Relaxed structures: P-3m1 Nd2O2Se(0001) on P-3m1 Pr2O3(0001)

1 cell of Nd2O2Se(0001) on 1 of Pr2O3(0001), with [1-210] along [11-20]; the film is strained by −2.7% and −2.7% in the plane and +2.6% along its normal. The learned potential PET-MAD placed the film on the substrate, for up to three pairs of terminations. DFT then relaxed up to 6 Å on each side of the interface, with the rest of the substrate held and the rest of the film rigid, and the same atoms of each slab alone.

The interface (6 Nd, 15 O, 6 Pr and 3 Se atoms), relaxed in r2SCAN+rVV10:
30
Lattice="3.8818 0 0 -1.9409 3.3617 0 0 0 51.84" pbc="T T F"
O -0.001 2.239 6.621
Pr 1.939 1.116 7.277
O 0.003 0.006 8.831
Pr -0.002 2.24 10.345
O 1.943 1.121 11.028
O 0 2.241 12.819
Pr 1.941 1.121 13.469
O 0 0 14.956
Pr 0 2.241 16.443
O 1.941 1.121 17.092
O 0 2.241 18.86
Pr 1.941 1.12 19.512
O 1.94 3.361 21.01
Pr -0.002 2.241 22.508
O 1.939 1.12 23.162
O -0.002 2.241 24.932
Nd 1.939 1.12 25.568
Se 1.939 3.361 27.627
Nd -0.003 2.241 29.685
O 1.938 1.12 30.323
O -0.003 2.241 32.097
Nd 1.938 1.12 32.739
Se 3.878 0 34.813
Nd -0.003 2.241 36.887
O 1.938 1.12 37.529
O -0.003 2.241 39.304
Nd 1.938 1.12 39.946
Se 3.875 0.002 42.087
Nd -0.005 2.239 44.222
O 1.937 1.119 44.854

The strained slab of P-3m1 Nd2O2Se(0001) alone (6 Nd, 6 O and 3 Se atoms), relaxed in r2SCAN+rVV10:
15
Lattice="3.8818 0 0 -1.9409 3.3617 0 0 0 33.6" pbc="T T F"
O -0.007 2.236 6.942
Nd 1.934 1.115 7.567
Se 1.934 3.356 9.631
Nd -0.006 2.235 11.694
O 1.935 1.114 12.334
O -0.007 2.235 14.108
Nd 1.934 1.115 14.751
Se 1.934 3.356 16.824
Nd -0.006 2.235 18.898
O 1.935 1.114 19.54
O -0.007 2.235 21.315
Nd 1.934 1.115 21.957
Se 1.931 3.358 24.098
Nd -0.008 2.233 26.233
O 1.934 1.113 26.865
